Relaxed point defects in C2S3 (P21/c)

Each is one defect in a periodic cell, named by the atoms that it adds and removes. Nearby atoms may have rearranged, and its site needn't be the most stable one. Unless it was free, the lattice is the bulk crystal's, which may come from another functional.

B in place of one C atom (BC31S48, charge -1), loosely relaxed in r2SCAN+rVV10:
80
Lattice="-3.4301 -6.6752 9.8697 3.4301 -6.6752 -9.8697 8.0609 0 9.9592" pbc="T T T"
S 2.422 -5.266 -6.355
C 2.298 -6.626 -5.308
S 3.452 -7.891 -5.108
C 6.904 -6.714 -4.503
C 2.571 -8.765 -3.896
S 3.173 -3.511 -2.939
S 4.316 -6.828 -1.621
S 9.784 -6.687 -1.563
S 0.66 -4.72 -1.532
S 0.537 -11.435 -1.435
S 6.415 -4.762 -1.371
C 4.901 -5.464 -0.907
C 0.515 -10.067 -0.384
C 0.599 -3.386 -0.44
S 1.723 -8.843 -0.264
S 1.771 -2.134 -0.263
S 7.479 -8.815 -0.158
S 4.044 -4.573 0.307
C 5.185 -9.971 0.443
C 5.193 -3.299 0.441
C 0.92 -7.911 0.961
C 0.948 -1.279 1.001
C 6.635 -7.942 1.079
S 5.103 -8.625 1.513
S 1.574 -6.562 1.635
S 7.247 -6.608 1.83
S 2.549 -9.946 3.185
S 8.349 -9.905 3.171
S 2.575 -3.245 3.204
S 4.706 -11.945 3.548
S -1.022 -5.28 3.506
S 4.711 -5.268 3.564
C 3.161 -11.27 3.95
C 3.164 -4.589 3.954
C 8.939 -4.574 3.978
C -1.146 -6.641 4.558
C 4.586 -6.633 4.604
S 0.032 -7.888 4.769
S 5.753 -7.885 4.806
S 5.783 -1.196 4.795
S 2.27 -5.484 5.135
S 2.304 -12.134 5.189
S 8.068 -5.445 5.199
C 3.436 -6.735 5.339
C 9.22 -6.709 5.404
C 4.868 -8.763 6.013
C 4.911 -2.08 6.004
B -0.886 -8.82 6.073
S 3.309 -8.102 6.378
S 3.371 -1.4 6.418
S 9.096 -8.066 6.457
S -0.281 -3.438 6.723
S 5.501 -3.424 6.749
S 5.472 -10.092 6.775
S 6.561 -6.738 8.143
S 0.829 -6.753 8.156
S 2.966 -4.732 8.46
C 1.432 -5.417 8.899
C 7.196 -5.409 8.893
C 7.048 -12.053 9.011
C 2.879 -10.059 9.523
C 2.875 -3.387 9.533
S 4.03 -8.784 9.669
S 0.58 -4.545 10.136
S 6.375 -4.546 10.146
S 6.269 -11.141 10.265
C 7.554 -3.302 10.321
C 7.481 -9.923 10.384
C 3.183 -7.914 10.906
S 1.661 -8.609 11.357
S 7.449 -8.55 11.422
S 7.482 -1.962 11.402
S -1.872 -6.62 11.63
S 3.79 -6.566 11.632
S 4.909 -9.917 13.089
C 5.502 -4.579 13.808
C 1.178 -6.624 14.475
S 4.603 -5.447 14.997
C 5.749 -6.719 15.232
S 5.529 -8.039 16.325

B in place of one C atom (BC31S48, charge +1), loosely relaxed in r2SCAN+rVV10:
80
Lattice="-3.4301 -6.6752 9.8697 3.4301 -6.6752 -9.8697 8.0609 0 9.9592" pbc="T T T"
S 2.444 -5.289 -6.299
C 2.297 -6.673 -5.288
S 3.455 -7.932 -5.077
C 6.891 -6.728 -4.49
C 2.563 -8.809 -3.875
S 3.211 -3.491 -3.067
S 4.314 -6.738 -1.603
S 9.816 -6.674 -1.563
S 0.69 -4.735 -1.493
S 0.526 -11.383 -1.423
S 6.424 -4.671 -1.365
C 4.91 -5.377 -0.897
C 0.508 -10.029 -0.359
C 0.603 -3.388 -0.424
S 1.754 -2.118 -0.263
S 1.704 -8.795 -0.239
S 4.06 -4.486 0.321
C 5.174 -10.026 0.41
C 5.214 -3.223 0.473
C 6.629 -7.997 1.041
C 0.904 -7.884 1.003
C 0.918 -1.272 1.001
S 5.085 -8.67 1.459
S 1.538 -6.528 1.683
S 7.245 -6.661 1.78
S 2.543 -9.952 3.203
S 8.318 -9.919 3.213
S 2.618 -3.214 3.175
S 4.687 -11.967 3.542
S 4.745 -5.251 3.527
S -1.02 -5.246 3.508
C 3.209 -4.556 3.928
C 3.146 -11.285 3.958
C 8.96 -4.602 4.034
C -1.131 -6.591 4.562
C 4.614 -6.607 4.574
S 0.047 -7.813 4.716
S 5.765 -7.872 4.77
S 5.763 -1.211 4.806
S 2.324 -5.423 5.138
S 2.292 -12.152 5.195
S 8.057 -5.498 5.207
C 3.471 -6.693 5.329
C 9.204 -6.766 5.405
B -0.86 -8.783 6.003
C 4.89 -8.74 5.988
C 4.902 -2.089 6.029
S 3.349 -8.05 6.38
S 3.364 -1.403 6.441
S 9.077 -8.123 6.458
S 5.482 -10.081 6.74
S -0.289 -3.478 6.752
S 5.502 -3.432 6.771
S 0.808 -6.794 8.114
S 6.588 -6.744 8.153
S 2.966 -4.799 8.443
C 1.418 -5.462 8.865
C 7.218 -5.42 8.904
C 7.052 -12.032 9.028
C 2.901 -9.983 9.545
C 2.88 -3.455 9.51
S 4.056 -8.716 9.697
S 4.056 -2.217 9.697
S 0.562 -4.586 10.096
S 6.382 -4.561 10.155
S 6.276 -11.138 10.294
C 7.544 -3.305 10.327
C 7.476 -9.909 10.422
C 3.223 -7.852 10.949
S 1.701 -8.546 11.402
S 7.451 -1.962 11.398
S 7.443 -8.547 11.469
S -1.897 -6.624 11.633
S 3.834 -6.51 11.684
S 4.954 -9.907 13.192
C 5.487 -4.57 13.847
C 1.164 -6.637 14.48
S 4.596 -5.441 15.051
C 5.752 -6.687 15.272
S 5.558 -8.01 16.322

B in place of one C atom (BC31S48, atomic moments summing to 0.6 μB), loosely relaxed in r2SCAN+rVV10:
80
Lattice="-3.4301 -6.6752 9.8697 3.4301 -6.6752 -9.8697 8.0609 0 9.9592" pbc="T T T"
S 2.428 -5.273 -6.341
C 2.295 -6.642 -5.307
S 3.456 -7.9 -5.101
C 6.899 -6.715 -4.499
C 2.565 -8.776 -3.897
S 3.218 -3.501 -3.056
S 4.295 -6.791 -1.626
S 9.835 -6.707 -1.573
S 0.665 -4.726 -1.51
S 0.548 -11.419 -1.432
S 6.413 -4.736 -1.368
C 4.894 -5.433 -0.912
C 0.514 -10.052 -0.381
C 0.595 -3.382 -0.431
S 1.711 -8.818 -0.256
S 1.758 -2.122 -0.255
S 7.485 -8.852 -0.151
S 4.041 -4.532 0.299
C 5.176 -9.988 0.428
C 5.201 -3.27 0.452
C 0.9 -7.896 0.972
C 0.931 -1.269 1.007
C 6.641 -7.968 1.079
S 5.1 -8.643 1.498
S 1.535 -6.541 1.656
S 7.263 -6.641 1.832
S 2.543 -9.946 3.186
S 8.332 -9.917 3.212
S 2.6 -3.238 3.191
S 4.694 -11.952 3.532
S -1.009 -5.25 3.512
S 4.733 -5.268 3.546
C 3.153 -11.273 3.949
C 3.191 -4.581 3.942
C 8.943 -4.586 3.993
C -1.133 -6.613 4.548
C 4.602 -6.627 4.594
S 0.049 -7.835 4.712
S 5.762 -7.886 4.79
S 5.767 -1.2 4.788
S 2.304 -5.453 5.147
S 2.3 -12.135 5.19
S 8.058 -5.466 5.195
C 3.458 -6.717 5.342
C 9.21 -6.731 5.395
B -0.859 -8.804 5.994
C 4.876 -8.755 6.003
C 4.904 -2.073 6.013
S 3.329 -8.076 6.392
S 9.084 -8.087 6.45
S 3.365 -1.392 6.432
S -0.288 -3.45 6.722
S 5.472 -10.091 6.759
S 5.502 -3.414 6.758
S 0.804 -6.765 8.127
S 6.569 -6.745 8.141
S 2.956 -4.757 8.453
C 1.417 -5.434 8.877
C 7.199 -5.419 8.892
C 7.068 -12.059 9.01
C 2.888 -10.037 9.534
C 2.873 -3.412 9.523
S 4.046 -8.768 9.684
S 0.568 -4.554 10.107
S 6.376 -4.554 10.146
S 6.278 -11.155 10.261
C 7.544 -3.3 10.323
C 7.477 -9.924 10.386
C 3.201 -7.89 10.917
S 1.677 -8.58 11.367
S 7.433 -8.55 11.422
S 7.464 -1.958 11.401
S -1.887 -6.615 11.637
S 3.81 -6.541 11.642
S 4.923 -9.912 13.122
C 5.497 -4.576 13.837
C 1.167 -6.625 14.47
S 4.595 -5.46 15.021
C 5.747 -6.715 15.238
S 5.551 -8.046 16.282
